Relaxed point defects in CdC2O2N2H6I2 (P-1)

Each is one defect in a periodic cell, named by the atoms that it adds and removes. Nearby atoms may have rearranged, and its site needn't be the most stable one. Unless it was free, the lattice is the bulk crystal's, which may come from another functional.

Al in place of one C atom (AlC9Cd5H30I10N10O10, charge -1), loosely relaxed in r2SCAN+rVV10:
75
Lattice="5.4502 -3.997 -7.3414 7.8261 7.1635 -0.3075 7.5564 -3.7705 7.235" pbc="T T T"
H 10.124 0.416 -6.406
I 7.643 -2.518 -6.143
O 13.164 1.838 -5.718
C 13.805 0.763 -5.594
C 9.59 0.853 -5.552
N 13.921 0.11 -4.457
H 10.191 -0.689 -4.398
N 9.69 0.192 -4.417
N 5.97 -0.052 -4.227
H 12.25 2.44 -4.213
H 6.368 -0.963 -4.052
H 8.6 -4.816 -4.048
H 13.455 0.414 -3.593
H 9.193 0.493 -3.569
H 5.607 0.334 -3.361
N 7.466 2.828 -3.353
H 11.312 3.652 -3.357
H 11.868 -3.712 -3.252
N 11.797 2.76 -3.349
N 8.122 -4.491 -3.196
H 7.608 -3.619 -3.232
O 16.813 1.04 -2.191
C 11.906 2.112 -2.206
C 7.618 2.204 -2.206
C 12.407 -5.299 -2.128
O 12.524 1.024 -2.075
O 8.326 1.174 -2.056
C 8.294 -5.087 -2.034
O 4.308 1.239 -1.999
I 14.632 -1.91 -1.702
I 9.864 5.411 -1.696
I 10.34 -1.881 -1.614
H 7.077 2.636 -1.355
H 11.853 -4.887 -1.277
H 11.402 2.578 -1.349
H 7.775 -4.628 -1.182
I 6.267 -1.924 -1.195
Cd 16.618 -0.41 -0.311
Cd 13.005 -7.741 -0.109
Cd 12.455 -0.314 -0.143
Cd 8.384 -0.168 -0.141
Cd 4.188 -0.142 -0.146
H 13.13 -3.972 0.123
H 13.009 4.077 0.841
H 8.873 4.311 0.889
I 14.597 1.338 1.043
H 9.641 -2.972 1.06
I 10.39 1.526 1.108
I 6.268 1.486 1.217
I 10.91 -6.113 1.322
Al 12.936 -3.194 1.463
O 12.179 -1.678 1.532
O 16.504 -1.845 1.559
O 8.417 -1.509 1.801
C 9.083 -2.57 1.914
O 4.085 -1.508 1.854
C 4.709 -2.59 2.003
H 13.172 3.081 2.889
H 8.974 3.226 2.899
N 12.691 3.973 2.857
N 9.161 -3.259 3.036
H 15.485 -1.267 3.025
H 11.653 -1.205 2.951
H 9.697 -4.119 3.057
H 7.429 -0.887 3.255
H 12.253 4.332 3.715
H 14.464 -0.098 3.844
H 10.719 0.049 3.825
H 8.654 -2.971 3.88
N 11.219 -0.833 3.863
N 6.914 -0.599 4.097
C 11.27 -1.441 5.03
O 7.594 -2.383 5.323
I 13.285 1.825 5.693
H 10.745 -0.932 5.854

Al in place of one C atom (AlC9Cd5H30I10N10O10, charge +1), loosely relaxed in r2SCAN+rVV10:
75
Lattice="5.4502 -3.997 -7.3414 7.8261 7.1635 -0.3075 7.5564 -3.7705 7.235" pbc="T T T"
H 9.466 0.226 -6.572
I 7.581 -2.374 -6.261
O 13.345 1.808 -5.726
C 9.175 0.572 -5.578
H 10.662 -0.449 -4.705
N 9.907 0.222 -4.562
N 14.08 0.081 -4.449
H 8.673 -4.743 -4.214
N 5.881 0.057 -4.166
H 12.436 2.434 -4.247
H 6.506 -0.589 -3.673
H 13.627 0.41 -3.588
H 9.658 0.496 -3.611
H 5.167 0.352 -3.463
N 8.198 -4.395 -3.368
H 7.676 -3.529 -3.415
N 11.977 2.768 -3.388
H 11.495 3.66 -3.412
H 11.855 -3.74 -3.181
O 16.846 1.1 -2.385
C 8.335 -5.011 -2.219
O 4.283 1.236 -2.153
C 7.379 2.106 -2.235
C 12.091 2.142 -2.233
C 12.386 -5.351 -2.089
O 12.704 1.052 -2.096
O 8.361 1.392 -2.145
I 9.872 5.371 -1.733
I 14.625 -2.074 -1.574
I 10.38 -1.785 -1.587
H 6.608 2.182 -1.454
H 7.811 -4.568 -1.362
H 11.594 2.621 -1.379
I 6.355 -1.813 -1.293
H 11.899 -4.913 -1.209
Cd 16.633 -0.283 -0.615
Cd 7.845 7.07 -0.35
Cd 12.518 -0.302 -0.208
Cd 4.165 -0.13 -0.179
Cd 8.451 -0.223 -0.002
H 13.052 4.093 0.696
H 9.026 4.255 0.89
I 14.803 1.339 0.978
I 10.47 1.526 1.042
H 9.585 -3.066 1.094
I 6.28 1.454 1.209
I 10.959 -6.213 1.289
O 12.679 -1.445 1.601
O 4.11 -1.509 1.723
C 8.523 4.72 1.747
O 15.733 -2.411 1.772
C 9.023 -2.665 1.949
C 4.759 -2.579 1.866
O 8.388 -1.582 1.852
Al 14.061 -2.093 2.259
H 12.941 -4.272 2.365
N 12.773 3.994 2.72
H 13.271 3.112 2.751
H 11.647 -1.103 2.882
H 9.122 3.191 2.913
H 9.544 -4.266 3.06
N 9.073 -3.37 3.057
H 7.325 -0.958 3.281
H 15.504 -0.474 3.44
H 12.337 4.361 3.574
N 11.082 -0.848 3.74
H 10.501 -0.016 3.694
N 14.659 -0.915 3.828
H 8.54 -3.089 3.891
H 13.966 -0.174 4.011
N 6.862 -0.648 4.143
C 11.121 -1.509 4.874
O 7.512 -2.472 5.321
H 10.483 -1.122 5.679
I 13.209 1.75 5.759

Al in place of one C atom (AlC9Cd5H30I10N10O10, atomic moments summing to 0.6 μB), loosely relaxed in r2SCAN+rVV10:
75
Lattice="5.4502 -3.997 -7.3414 7.8261 7.1635 -0.3075 7.5564 -3.7705 7.235" pbc="T T T"
I 7.524 -2.384 -6.29
H 9.796 0.255 -6.331
O 13.29 1.777 -5.773
C 9.251 0.634 -5.462
H 5.818 -0.472 -4.698
N 14.022 0.023 -4.534
N 9.629 0.27 -4.274
H 12.373 2.374 -4.268
H 8.605 -4.788 -4.232
H 10.363 -0.43 -4.189
N 6.192 0.191 -4.018
H 13.588 0.346 -3.661
N 8.142 -4.435 -3.382
H 7.616 -3.57 -3.426
H 6.865 -0.313 -3.435
H 5.408 0.437 -3.375
H 9.148 0.623 -3.398
N 11.894 2.684 -3.412
H 11.419 3.579 -3.425
H 11.855 -3.733 -3.231
O 16.818 1.082 -2.384
C 11.993 2.034 -2.265
C 8.303 -5.034 -2.225
O 4.244 1.15 -2.176
C 12.375 -5.35 -2.148
O 12.617 0.951 -2.134
O 8.257 1.124 -2.131
C 7.615 2.279 -2.076
I 9.83 5.394 -1.78
I 14.586 -2.062 -1.705
I 10.377 -1.914 -1.549
H 7.793 -4.579 -1.367
H 6.785 2.429 -1.385
H 11.472 2.494 -1.416
H 11.898 -4.906 -1.264
I 6.253 -1.944 -1.295
Cd 16.582 -0.335 -0.606
Cd 12.506 -0.414 -0.203
Cd 4.153 -0.164 -0.198
Cd 8.332 -0.117 -0.203
H 12.961 4.032 0.695
H 8.901 4.199 0.793
I 14.743 1.362 0.893
H 9.517 -3.003 0.986
I 10.441 1.427 1.033
I 6.18 1.442 1.223
I 10.929 -6.209 1.281
O 15.846 -2.311 1.559
C 12.508 4.537 1.556
O 4.027 -1.562 1.714
O 8.32 -1.517 1.732
O 12.847 -1.445 1.654
C 8.441 4.671 1.671
C 8.962 -2.594 1.84
Al 14.276 -1.938 2.369
N 12.722 3.969 2.727
H 9.04 3.119 2.807
H 13.219 3.087 2.763
H 11.763 -1.153 2.879
H 9.532 -4.174 2.952
N 9.035 -3.292 2.955
H 7.307 -0.949 3.215
H 15.812 -0.369 3.55
H 12.294 4.344 3.582
N 11.162 -0.891 3.714
H 10.619 -0.036 3.657
H 8.517 -3.025 3.801
N 14.944 -0.836 3.85
H 14.294 -0.054 4.01
N 6.851 -0.647 4.086
C 11.142 -1.561 4.844
O 7.489 -2.477 5.263
H 10.5 -1.149 5.634
I 13.169 1.75 5.745
Cd 15.365 3.309 6.852

Al in place of one C atom (AlC9Cd5H30I10N10O10, charge +1), loosely relaxed in HSE06:
75
Lattice="5.4502 -3.997 -7.3414 7.8261 7.1635 -0.3075 7.5564 -3.7705 7.235" pbc="T T T"
H 9.457 0.267 -6.576
I 7.582 -2.392 -6.286
O 13.331 1.78 -5.718
C 9.164 0.584 -5.576
H 10.64 -0.47 -4.743
N 9.886 0.192 -4.578
N 14.045 0.039 -4.462
H 8.722 -4.684 -4.202
N 5.873 0.059 -4.177
H 12.443 2.429 -4.246
H 6.493 -0.593 -3.694
H 9.652 0.448 -3.622
H 13.601 0.368 -3.602
H 5.153 0.336 -3.482
N 8.257 -4.331 -3.358
H 7.724 -3.477 -3.408
N 11.991 2.767 -3.389
H 11.507 3.653 -3.416
H 11.855 -3.749 -3.196
O 16.858 1.15 -2.38
C 8.367 -4.958 -2.218
O 4.259 1.237 -2.171
O 8.393 1.418 -2.173
C 7.414 2.123 -2.242
C 12.096 2.133 -2.244
C 12.389 -5.348 -2.099
O 12.705 1.049 -2.104
I 9.885 5.369 -1.699
I 14.666 -2.045 -1.56
I 10.405 -1.788 -1.566
H 6.652 2.177 -1.455
H 7.836 -4.516 -1.37
H 11.589 2.601 -1.394
I 6.366 -1.789 -1.294
H 11.893 -4.911 -1.226
Cd 16.653 -0.243 -0.63
Cd 7.856 7.072 -0.331
Cd 12.522 -0.321 -0.208
Cd 4.163 -0.131 -0.175
Cd 8.464 -0.24 0.033
H 13.078 4.098 0.728
H 9.017 4.247 0.896
I 14.811 1.32 0.966
I 10.452 1.514 1.013
H 9.588 -3.077 1.124
I 6.265 1.454 1.169
I 10.958 -6.206 1.283
O 12.699 -1.428 1.613
O 4.12 -1.521 1.737
O 15.723 -2.41 1.794
C 8.502 4.697 1.75
C 4.748 -2.593 1.884
O 8.397 -1.597 1.866
C 9.013 -2.683 1.968
H 12.951 -4.25 2.33
Al 14.063 -2.085 2.278
N 12.693 3.943 2.723
H 13.194 3.069 2.762
H 11.658 -1.072 2.896
H 9.088 3.154 2.894
H 9.487 -4.297 3.073
N 9.025 -3.4 3.064
H 7.333 -0.96 3.281
H 15.519 -0.456 3.435
H 12.257 4.312 3.571
N 11.094 -0.825 3.747
H 10.52 0.007 3.709
N 14.682 -0.894 3.833
H 8.498 -3.107 3.892
H 13.995 -0.156 4.029
N 6.873 -0.647 4.139
C 11.117 -1.505 4.865
O 7.517 -2.458 5.325
H 10.475 -1.122 5.665
I 13.212 1.75 5.802

Al in place of one C atom (AlC9Cd5H30I10N10O10, charge -1), loosely relaxed in HSE06:
75
Lattice="5.4502 -3.997 -7.3414 7.8261 7.1635 -0.3075 7.5564 -3.7705 7.235" pbc="T T T"
H 10.197 0.467 -6.356
I 7.622 -2.527 -6.181
O 13.182 1.817 -5.719
C 13.82 0.748 -5.596
C 9.615 0.867 -5.519
N 13.918 0.082 -4.471
H 10.213 -0.679 -4.385
N 9.68 0.179 -4.406
N 5.996 -0.061 -4.222
H 12.304 2.47 -4.226
H 6.395 -0.973 -4.084
H 8.621 -4.816 -4.047
H 13.455 0.387 -3.611
H 9.158 0.453 -3.569
N 11.856 2.798 -3.366
H 11.372 3.685 -3.383
H 11.829 -3.712 -3.252
H 5.636 0.296 -3.347
N 7.484 2.852 -3.323
N 8.149 -4.489 -3.198
H 7.642 -3.617 -3.229
O 16.781 1.011 -2.208
C 11.929 2.135 -2.235
C 7.606 2.195 -2.197
C 12.377 -5.29 -2.142
C 8.282 -5.111 -2.05
O 12.53 1.047 -2.102
O 8.296 1.159 -2.065
O 4.297 1.251 -2.007
I 14.642 -1.902 -1.697
I 9.862 5.413 -1.686
I 10.346 -1.87 -1.578
H 11.41 2.596 -1.388
H 11.799 -4.895 -1.303
H 7.053 2.605 -1.346
H 7.746 -4.67 -1.204
I 6.273 -1.92 -1.191
Cd 16.618 -0.415 -0.291
Cd 4.176 -0.153 -0.15
Cd 13.006 -7.733 -0.117
Cd 12.457 -0.325 -0.132
Cd 8.359 -0.187 -0.14
H 13.155 -3.942 0.137
H 13.038 4.088 0.85
H 8.904 4.311 0.894
I 14.603 1.343 1.021
H 9.617 -2.972 1.094
I 10.373 1.52 1.061
I 6.245 1.472 1.21
I 10.914 -6.081 1.287
Al 12.979 -3.161 1.483
O 12.266 -1.63 1.544
O 16.514 -1.848 1.585
C 12.528 4.556 1.697
O 8.392 -1.515 1.817
C 9.04 -2.578 1.935
O 4.083 -1.534 1.856
N 12.641 3.923 2.842
H 13.128 3.039 2.865
H 8.976 3.205 2.883
N 9.079 -3.286 3.038
H 11.708 -1.148 2.977
H 9.613 -4.141 3.062
H 15.498 -1.236 3.055
H 7.42 -0.854 3.262
H 12.197 4.269 3.697
H 10.76 0.079 3.841
H 8.564 -3.005 3.876
N 11.266 -0.795 3.878
H 14.482 -0.079 3.885
N 6.899 -0.58 4.1
C 11.278 -1.427 5.026
O 7.569 -2.362 5.311
I 13.278 1.835 5.728
H 10.735 -0.932 5.841

Al in place of one C atom (AlC9Cd5H30I10N10O10, atomic moments summing to 0.6 μB), loosely relaxed in HSE06:
75
Lattice="5.4502 -3.997 -7.3414 7.8261 7.1635 -0.3075 7.5564 -3.7705 7.235" pbc="T T T"
I 7.523 -2.386 -6.323
H 9.847 0.329 -6.333
O 13.282 1.765 -5.767
C 9.273 0.642 -5.46
H 5.798 -0.5 -4.735
N 14.002 0.02 -4.526
N 9.659 0.243 -4.292
H 12.397 2.407 -4.265
H 8.616 -4.738 -4.23
H 10.431 -0.41 -4.232
N 6.15 0.15 -4.031
H 13.559 0.339 -3.661
N 8.163 -4.383 -3.381
H 7.623 -3.532 -3.426
H 6.812 -0.356 -3.444
H 5.359 0.393 -3.407
H 9.169 0.548 -3.412
N 11.939 2.73 -3.408
H 11.48 3.629 -3.419
H 11.829 -3.74 -3.251
O 16.823 1.134 -2.387
C 12.015 2.066 -2.274
C 12.356 -5.341 -2.161
C 8.318 -4.985 -2.231
O 8.256 1.069 -2.151
O 4.225 1.169 -2.187
O 12.603 0.974 -2.143
C 7.642 2.232 -2.087
I 9.858 5.404 -1.754
I 14.625 -2.045 -1.699
I 10.406 -1.92 -1.517
H 7.805 -4.53 -1.378
H 6.828 2.387 -1.383
H 11.5 2.53 -1.426
H 11.862 -4.9 -1.289
I 6.252 -1.948 -1.268
Cd 16.606 -0.29 -0.625
Cd 12.51 -0.424 -0.175
Cd 4.148 -0.145 -0.204
Cd 8.345 -0.144 -0.198
H 12.922 4.016 0.707
H 8.944 4.223 0.824
I 14.769 1.364 0.888
H 9.568 -2.989 1.041
I 10.434 1.429 1.009
I 6.161 1.428 1.196
I 10.914 -6.202 1.265
O 15.831 -2.357 1.583
C 12.465 4.519 1.564
O 4.025 -1.565 1.725
O 8.323 -1.538 1.744
O 12.864 -1.447 1.669
C 8.446 4.677 1.687
C 8.971 -2.599 1.872
Al 14.269 -1.976 2.392
N 12.63 3.921 2.72
H 13.109 3.033 2.756
H 9.036 3.13 2.824
H 11.776 -1.132 2.885
H 9.52 -4.174 2.992
N 9.001 -3.309 2.975
H 7.298 -0.947 3.213
H 15.821 -0.422 3.543
H 10.632 -0.021 3.649
H 12.22 4.305 3.575
N 11.174 -0.871 3.712
H 8.47 -3.043 3.808
N 14.957 -0.875 3.855
H 14.317 -0.094 4.027
N 6.841 -0.641 4.077
C 11.14 -1.543 4.833
O 7.476 -2.455 5.263
H 10.497 -1.126 5.617
I 13.18 1.768 5.763
Cd 15.363 3.315 6.855
